Relaxed structures: Pnma BaSi2O5(100) on P-3m1 CaI2(0001)

1 cell of BaSi2O5(100) on 2 of CaI2(0001), with [001] along [11-20]; the film is strained by +1.2% and −2.4% in the plane and +0.8% along its normal. The learned potential PET-MAD placed the film on the substrate, for up to three pairs of terminations. DFT then relaxed up to 6 Å on each side of the interface, with the rest of the substrate held and the rest of the film rigid, and the same atoms of each slab alone.

The interface (6 Ba, 6 Ca, 12 I, 30 O and 12 Si atoms), relaxed in r2SCAN+rVV10:
66
Lattice="4.4726 0 0 0 7.7468 0 0 0 53.76" pbc="T T F"
I 2.234 1.289 7.222
I 4.471 5.162 7.222
Ca 2.233 3.868 8.988
Ca 4.469 7.742 8.988
I 4.472 2.583 10.765
I 2.236 6.456 10.765
I 2.236 1.291 14.229
I 0 5.165 14.229
Ca 0 0 16.009
Ca 2.236 3.873 16.009
I 0 2.582 17.788
I 2.236 6.456 17.788
I 4.446 5.184 21.238
I 2.212 1.293 21.271
Ca 2.207 3.905 22.999
Ca 4.449 7.737 23.052
I 4.438 2.607 24.773
I 2.213 6.451 24.838
Ba 2.125 1.426 27.805
O 0.07 7.604 28.135
O 0.078 2.992 28.17
O 3.512 5.301 29.133
Si 3.995 3.775 29.423
Si 4.001 6.83 29.403
O 2.679 2.929 29.946
O 2.694 7.685 29.94
O 0.44 3.844 30.782
O 0.455 6.761 30.755
Si 1.734 2.983 31.278
Si 1.742 7.621 31.268
O 1.263 1.427 31.538
O 2.317 3.614 32.603
O 2.321 6.986 32.593
Ba 4.39 5.303 33.162
Ba 2.427 1.43 34.351
O 4.456 3.138 34.923
O 4.454 7.467 34.924
O 1.075 5.302 35.971
Si 0.577 3.761 36.248
Si 0.574 6.843 36.248
O 1.87 2.896 36.739
O 1.866 7.709 36.742
O 4.104 3.837 37.581
O 4.105 6.768 37.583
Si 2.812 2.969 38.074
Si 2.813 7.635 38.074
O 3.313 1.429 38.35
O 2.217 3.593 39.398
O 2.221 7.012 39.4
Ba 0.192 5.303 39.972
Ba 2.155 1.43 41.161
O 0.127 3.136 41.734
O 0.128 7.47 41.735
O 3.537 5.303 42.801
Si 4.012 3.751 43.061
Si 4.01 6.856 43.061
O 2.721 2.89 43.563
O 2.718 7.716 43.561
O 0.483 3.798 44.394
O 0.479 6.811 44.395
Si 1.802 2.962 44.925
Si 1.802 7.646 44.924
O 1.335 1.431 45.2
O 2.338 3.749 46.183
O 2.339 6.859 46.181
Ba 4.39 5.305 46.533

The strained slab of Pnma BaSi2O5(100) alone (6 Ba, 30 O and 12 Si atoms), relaxed in r2SCAN+rVV10:
48
Lattice="4.4726 0 0 0 7.7468 0 0 0 32" pbc="T T F"
Ba 2.107 1.426 6.646
O 0.055 2.983 6.985
O 0.055 7.616 6.984
O 3.509 5.3 7.962
Si 3.986 3.77 8.243
Si 3.986 6.829 8.243
O 2.671 2.925 8.773
O 2.671 7.675 8.773
O 0.432 3.837 9.601
O 0.433 6.762 9.6
Si 1.726 2.981 10.107
Si 1.726 7.617 10.107
O 1.255 1.426 10.373
O 2.307 3.616 11.43
O 2.306 6.982 11.43
Ba 4.377 5.299 11.996
Ba 2.414 1.426 13.185
O 4.442 3.134 13.757
O 4.44 7.463 13.758
O 1.061 5.299 14.805
Si 0.563 3.757 15.082
Si 0.561 6.839 15.082
O 1.856 2.892 15.573
O 1.853 7.705 15.576
O 4.09 3.833 16.415
O 4.091 6.764 16.417
Si 2.799 2.966 16.908
Si 2.799 7.631 16.908
O 3.299 1.425 17.184
O 2.203 3.589 18.231
O 2.207 7.008 18.234
Ba 0.178 5.3 18.806
Ba 2.141 1.426 19.995
O 0.113 3.132 20.568
O 0.114 7.466 20.569
O 3.523 5.299 21.635
Si 3.998 3.747 21.895
Si 3.996 6.853 21.895
O 2.707 2.886 22.397
O 2.704 7.712 22.395
O 0.469 3.794 23.228
O 0.466 6.807 23.229
Si 1.789 2.958 23.759
Si 1.788 7.642 23.758
O 1.321 1.427 24.034
O 2.325 3.745 25.017
O 2.325 6.856 25.015
Ba 4.376 5.302 25.367
